Relaxed point defects in Ba2AlSe3 (R-3c)

Each is one defect in a periodic cell, named by the atoms that it adds and removes. Nearby atoms may have rearranged, and its site needn't be the most stable one. Unless it was free, the lattice is the bulk crystal's, which may come from another functional.

One Se vacancy (Al12Ba24Se35), relaxed in r2SCAN+rVV10:
71
Lattice="-6.1271 -10.6125 0 -6.1271 10.6125 0 0 -21.225 -17.7914" pbc="T T T"
Se -4.059 -24.929 -17.009
Se -7.202 -22.44 -16.774
Se -7.551 -26.409 -16.725
Ba -3.655 -21.658 -16.592
Ba -6.053 -17.878 -16.368
Ba -10.783 -17.55 -16.33
Ba -3.948 -13.625 -16.307
Al -5.581 -10.534 -16.269
Al -6.209 -24.527 -15.985
Se -1.268 -19.369 -15.98
Se -7.037 -12.668 -15.813
Se -4.61 -19.605 -13.979
Se -8.304 -18.148 -14.025
Se -5.247 -15.725 -13.979
Al -6.064 -24.691 -13.566
Ba -2.27 -17.147 -13.555
Ba -7.566 -21.341 -13.36
Ba -8.361 -14.709 -13.327
Ba -6.842 -10.58 -13.337
Al -6.042 -17.848 -13.127
Se -11.31 -16.254 -12.977
Se -2.18 -13.928 -12.655
Se -4.665 -23.023 -12.554
Se -4.153 -10.889 -11.451
Se -7.13 -8.417 -10.865
Al -6.166 -17.784 -10.694
Se -7.558 -12.382 -10.702
Ba -3.83 -7.652 -10.664
Ba -4.647 -14.114 -10.345
Ba -6.061 -3.706 -10.333
Ba -10.003 -10.114 -10.16
Se -7.576 -15.911 -10.084
Al -6.114 -10.512 -10.126
Se -7.131 -19.847 -9.806
Se -4.063 -17.381 -9.624
Se -4.656 -5.459 -7.981
Se -8.288 -3.898 -7.924
Se -5.235 -1.549 -7.94
Al -6.014 -10.567 -7.669
Ba -8.4 -13.633 -7.575
Ba -6.468 -17.635 -7.457
Ba -7.61 -7.158 -7.463
Ba -2.239 -11.164 -7.229
Al -6.024 -3.678 -7.092
Se -5.195 -12.726 -6.951
Se -8.302 -10.378 -6.836
Se -4.705 -8.875 -6.607
Se -10.119 -7.334 -5.261
Se -0.958 -4.889 -5.05
Se -7.511 1.797 -4.906
Al -6.077 -3.574 -4.661
Ba -9.925 -4.065 -4.577
Ba -6.138 -10.747 -4.352
Ba -4.608 0.065 -4.403
Ba -3.858 -6.523 -4.339
Al -6.127 3.658 -4.23
Se -7.51 -1.704 -4.08
Se -7.058 -5.591 -3.737
Se -3.974 -3.159 -3.589
Se -5.217 -8.567 -2.062
Se -10.769 -1.862 -2.019
Se -2.079 -0.289 -1.825
Al -6.073 3.618 -1.805
Ba -8.413 0.573 -1.749
Ba -1.469 -3.528 -1.355
Ba -6.441 -3.369 -1.44
Ba -8.327 -7.569 -1.33
Se -5.202 1.442 -1.15
Al -5.911 -10.654 -0.973
Se -8.313 3.827 -0.883
Se -4.692 5.293 -0.806
